Relaxed structures: In0.4375Ga0.5625As0.9375Sb0.0625/AlAs0.3125Sb0.6875 on InP(001)

Each layer is strained to the substrate's lattice, and an alloy is one quasirandom cell.

A superlattice of the two layers (Al24As32Ga12In12Sb16), relaxed in r2SCAN:
96
Lattice="8.3226 0 0 0 8.3226 0 0 0 35.9232" pbc="T T T"
In 0.03 4.216 0.643
Ga 4.138 4.3 0.701
In 0.006 8.267 0.708
In 4.159 8.201 0.802
As 6.157 4.281 2.125
As 2.173 4.288 2.184
As 2.055 8.203 2.336
As 6.272 8.212 2.316
In 2.108 2.125 3.69
In 6.219 2.137 3.668
Ga 2.096 6.199 3.742
Ga 6.235 6.189 3.692
As 8.303 6.129 5.072
As 4.19 6.23 5.132
As 8.319 2.191 5.222
As 4.17 2.079 5.274
Ga 4.181 4.179 6.561
Ga 8.302 4.205 6.603
Ga 4.186 8.295 6.57
In 8.298 8.278 6.611
As 2.105 4.238 7.904
As 6.215 4.159 7.99
As 2.211 8.24 8.014
As 6.111 0.014 8.101
Ga 2.219 6.197 9.364
Ga 6.118 6.209 9.375
In 2.112 2.119 9.475
Ga 6.19 2.128 9.477
Sb 0.008 6.239 10.746
As 8.214 2.091 10.894
As 4.169 6.126 10.87
As 4.253 2.202 11.013
In 4.179 8.278 12.391
In 8.299 0.029 12.492
In 8.289 4.141 12.513
Ga 4.191 4.214 12.452
As 2.192 4.241 13.921
As 6.127 4.255 14.008
As 2.109 8.249 13.985
As 6.208 8.229 14.031
In 2.127 2.097 15.444
Ga 2.112 6.234 15.392
In 6.195 2.07 15.494
Ga 6.21 6.253 15.469
As 0.028 6.249 16.785
As 4.131 6.264 16.88
As 0.021 2.061 17.001
As 4.137 2.053 17.098
Al 0.011 4.217 18.201
Al 4.149 4.204 18.282
Al 0.088 8.256 18.294
Al 4.063 8.273 18.389
Sb 2.048 4.201 19.834
Sb 6.273 4.214 19.822
As 2.04 8.265 19.828
Sb 6.271 8.27 19.861
Al 1.978 1.974 21.247
Al 6.366 2.101 21.369
Al 2.062 6.33 21.384
Al 6.253 6.221 21.511
As 0.052 2.087 22.801
Sb 4.132 2.087 22.778
As 0.038 6.236 22.834
As 4.119 6.228 22.811
Al 0.013 0.004 24.163
Al 0.105 4.162 24.236
Al 4.156 8.222 24.235
Al 4.048 4.253 24.31
As 2.057 4.179 25.77
Sb 6.257 4.174 25.791
Sb 2.064 8.316 25.794
Sb 6.264 8.309 25.778
Al 2.077 2.196 27.253
Al 2.063 6.136 27.276
Al 6.242 2.063 27.379
Al 6.259 6.26 27.405
Sb 0.043 2.064 28.934
Sb 4.115 2.073 28.922
Sb 4.117 6.246 28.935
Sb 0.047 6.257 28.949
Al 0.001 4.165 30.496
Al 4.162 4.151 30.513
Al 4.023 0.007 30.573
Al 0.131 8.315 30.592
Sb 2.071 4.158 32.09
Sb 6.255 4.165 32.093
As 2.085 8.309 32.116
Sb 6.231 8.319 32.054
Al 2.005 1.984 33.581
Al 2.098 6.319 33.61
Al 6.34 2.071 33.668
Al 6.223 6.25 33.688
As 0.02 6.273 34.945
As 4.141 6.194 35.045
As 0.036 2.049 35.052
Sb 4.146 2.139 35.136
